Relaxed crystal structures

Cu6CoO8Cl (Fm-3m), relaxed in r2SCAN+U:
{"group": "Fm-3m", "cell": {"a": 8.983}, "sites": [["Cu", "24d", 0, 0.25, 0.25], ["Co", "4a", 0, 0, 0], ["Cl", "4b", 0.5, 0.5, 0.5], ["O", "32f", 0.1407, 0.1407, 0.1407]]}

Sr2La2Cu3FeO10 (Pbam), relaxed in r2SCAN+U:
{"group": "Pbam", "cell": {"a": 10.768, "b": 10.767, "c": 3.897}, "sites": [["Sr", "4g", 0.0252, 0.2537, 0], ["La", "4g", 0.2421, 0.5296, 0], ["Cu", "2b", 0, 0, 0.5], ["Cu", "4h", 0.2239, 0.7776, 0.5], ["Fe", "2d", 0, 0.5, 0.5], ["O", "2a", 0, 0, 0], ["O", "2c", 0, 0.5, 0], ["O", "4g", 0.2226, 0.7816, 0], ["O", "4h", 0.1026, 0.6523, 0.5], ["O", "4h", 0.1284, 0.1136, 0.5], ["O", "4h", 0.1603, 0.4076, 0.5]]}

CuTaO3F (P-1), relaxed in r2SCAN+U:
{"group": "P-1", "cell": {"a": 4.711, "b": 5.798, "c": 5.092, "alpha": 93.71, "beta": 90.96, "gamma": 85.34}, "sites": [["Cu", "2i", 0.4985, 0.6645, 0.2326], ["Ta", "2i", -0.0467, 0.1527, 0.2484], ["F", "2i", 0.2487, 0.3511, 0.425], ["O", "2i", 0.2252, 0.8777, 0.4187], ["O", "2i", 0.7268, 0.3929, 0.1031], ["O", "2i", 0.7802, 0.9036, 0.0585]]}
